Relaxed structures: R3m Sb2TeSe2(0001) on Cmc21 Ag5SbS4(110)

4 cells of Sb2TeSe2(0001) on 1 of Ag5SbS4(110), with [10-10] along [1-10]; the film is strained by +4.3% and +2.3% in the plane and −3.4% along its normal. The learned potential PET-MAD placed the film on the substrate, for up to three pairs of terminations. DFT then relaxed up to 6 Å on each side of the interface, with the rest of the substrate held and the rest of the film rigid, and the same atoms of each slab alone.

The interface (40 Ag, 32 S, 32 Sb, 24 Se and 12 Te atoms), relaxed in r2SCAN+rVV10:
140
Lattice="7.2866 0 0 0 8.5809 0 0 0 69.12" pbc="T T F"
S 1.92 7.111 6.833
Ag 4.087 6.183 7.066
S 6.182 5.131 7.366
Ag 6.967 7.244 8.499
Ag 2.856 8.447 8.519
Ag 1.976 5.632 8.9
Sb 5.66 3.694 9.238
S 7.092 0.343 10.345
Ag 2.178 3.043 10.439
S 4.014 5.085 10.456
S 3.413 0.966 10.554
S 0.245 4.56 10.6
Ag 5.295 7.206 10.883
Sb 1.726 8.024 11.602
Ag 5.451 1.287 12.2
Ag 0.45 2.977 12.639
Ag 3.688 4.242 12.853
Ag 6.634 5.687 12.959
S 1.46 0.867 13.58
S 4.864 7.349 13.596
S 5.526 3.059 14.015
S 1.643 5.157 14.031
Ag 3.756 1.396 14.652
Ag 6.702 8.533 14.758
Ag 2.587 7.235 15.083
Ag 5.048 5.687 15.468
Sb 1.331 3.683 15.969
Ag 5.16 2.945 16.71
S 2.955 0.312 16.995
S 6.516 0.867 17.111
S 7.001 5.157 17.083
S 3.275 4.603 17.198
Ag 1.069 7.235 17.483
Sb 4.898 7.973 18.224
Ag 1.182 1.396 18.725
Ag 3.643 2.945 19.11
Ag 6.814 4.242 19.435
Ag 2.473 5.687 19.541
S 4.586 0.867 20.163
S 0.703 7.349 20.178
S 1.366 3.059 20.597
S 4.769 5.157 20.613
Ag 6.882 1.396 21.234
Ag 2.542 8.533 21.34
Ag 5.713 7.235 21.665
Ag 0.887 5.687 22.05
Sb 4.457 3.683 22.551
Ag 1 2.945 23.292
S 6.081 0.312 23.577
S 2.355 0.867 23.693
S 2.84 5.157 23.665
S 6.401 4.603 23.78
Ag 4.195 7.235 24.065
Sb 0.738 7.973 24.806
Ag 4.308 1.396 25.307
Ag 6.769 2.945 25.692
Ag 2.653 4.242 26.017
Ag 5.599 5.687 26.123
S 0.426 0.867 26.744
S 3.829 7.349 26.76
S 4.492 3.059 27.179
S 0.609 5.157 27.195
Ag 2.722 1.396 27.816
Ag 5.621 0.049 27.885
Ag 1.618 7.262 28.149
Ag 3.873 5.529 28.544
Sb 0.315 3.746 29.18
Ag 4.035 2.92 29.978
S 1.819 0.281 30.168
S 5.918 5.3 30.17
S 5.313 0.798 30.295
Ag 7.158 7.367 30.328
S 2.241 4.637 30.423
Sb 3.701 7.955 31.51
Ag 0.042 1.343 31.84
Ag 6.327 4.195 32.222
Ag 2.403 2.902 32.293
S 3.223 0.787 33.392
Ag 5.294 1.895 33.829
S 0.205 2.9 33.788
Te 0.998 0.782 36.447
Te 1.006 5.151 36.431
Te 4.64 7.256 36.413
Te 4.601 3.003 36.466
Sb 2.17 7.257 38.13
Sb 5.837 0.828 38.158
Sb 2.16 2.965 38.202
Sb 5.836 5.17 38.155
Se 3.394 0.87 39.949
Se 7.025 2.951 39.927
Se 3.399 5.074 39.95
Se 7.02 7.265 39.908
Sb 0.921 0.823 41.719
Sb 4.564 2.968 41.719
Sb 0.921 5.113 41.719
Sb 4.564 7.259 41.719
Se 5.779 0.823 43.163
Se 2.136 2.969 43.163
Se 5.779 5.114 43.163
Se 2.136 7.259 43.163
Te 3.381 0.822 46.06
Te 7.024 2.967 46.06
Te 3.381 5.112 46.06
Te 7.024 7.258 46.06
Sb 0.941 0.821 47.771
Sb 4.584 2.966 47.771
Sb 0.941 5.112 47.771
Sb 4.584 7.257 47.771
Se 5.794 0.823 49.556
Se 2.151 2.968 49.556
Se 5.794 5.113 49.556
Se 2.151 7.259 49.556
Sb 3.35 0.823 51.302
Sb 6.993 2.968 51.302
Sb 3.35 5.113 51.302
Sb 6.993 7.259 51.302
Se 0.921 0.823 52.745
Se 4.565 2.969 52.745
Se 0.921 5.114 52.745
Se 4.565 7.259 52.745
Te 5.81 0.822 55.643
Te 2.167 2.967 55.643
Te 5.81 5.112 55.643
Te 2.167 7.258 55.643
Sb 3.37 0.821 57.353
Sb 7.013 2.966 57.353
Sb 3.37 5.112 57.353
Sb 7.013 7.257 57.353
Se 0.915 0.826 59.138
Se 4.559 2.971 59.138
Se 0.915 5.116 59.138
Se 4.559 7.261 59.138
Sb 5.753 0.819 60.92
Sb 2.109 2.964 60.92
Sb 5.753 5.109 60.92
Sb 2.109 7.255 60.92
Se 3.32 0.823 62.345
Se 6.964 2.968 62.345
Se 3.32 5.114 62.345
Se 6.964 7.259 62.345

The strained slab of R3m Sb2TeSe2(0001) alone (24 Sb, 24 Se and 12 Te atoms), relaxed in r2SCAN+rVV10:
60
Lattice="7.2866 0 0 0 8.5809 0 0 0 40.32" pbc="T T F"
Te 1.009 0.806 7.196
Te 4.652 2.951 7.196
Te 1.009 5.096 7.196
Te 4.652 7.242 7.196
Sb 5.846 0.806 8.913
Sb 2.202 2.952 8.913
Sb 5.846 5.097 8.913
Sb 2.202 7.242 8.913
Se 3.403 0.805 10.682
Se 7.047 2.95 10.682
Se 3.403 5.096 10.682
Se 7.047 7.241 10.682
Sb 0.94 0.803 12.465
Sb 4.583 2.949 12.465
Sb 0.94 5.094 12.465
Sb 4.583 7.239 12.465
Se 5.798 0.804 13.909
Se 2.155 2.949 13.909
Se 5.798 5.094 13.909
Se 2.155 7.239 13.909
Te 3.4 0.802 16.806
Te 7.044 2.948 16.806
Te 3.4 5.093 16.806
Te 7.044 7.238 16.806
Sb 0.96 0.801 18.517
Sb 4.603 2.947 18.517
Sb 0.96 5.092 18.517
Sb 4.603 7.237 18.517
Se 5.814 0.803 20.303
Se 2.17 2.949 20.303
Se 5.814 5.094 20.303
Se 2.17 7.239 20.303
Sb 3.369 0.803 22.048
Sb 7.012 2.949 22.048
Sb 3.369 5.094 22.048
Sb 7.012 7.239 22.048
Se 0.94 0.804 23.492
Se 4.584 2.949 23.492
Se 0.94 5.094 23.492
Se 4.584 7.239 23.492
Te 5.829 0.802 26.389
Te 2.186 2.948 26.389
Te 5.829 5.093 26.389
Te 2.186 7.238 26.389
Sb 3.389 0.801 28.1
Sb 7.032 2.947 28.1
Sb 3.389 5.092 28.1
Sb 7.032 7.237 28.1
Se 0.935 0.806 29.884
Se 4.578 2.951 29.884
Se 0.935 5.097 29.884
Se 4.578 7.242 29.884
Sb 5.772 0.8 31.666
Sb 2.129 2.945 31.666
Sb 5.772 5.09 31.666
Sb 2.129 7.235 31.666
Se 3.34 0.803 33.092
Se 6.983 2.949 33.092
Se 3.34 5.094 33.092
Se 6.983 7.239 33.092
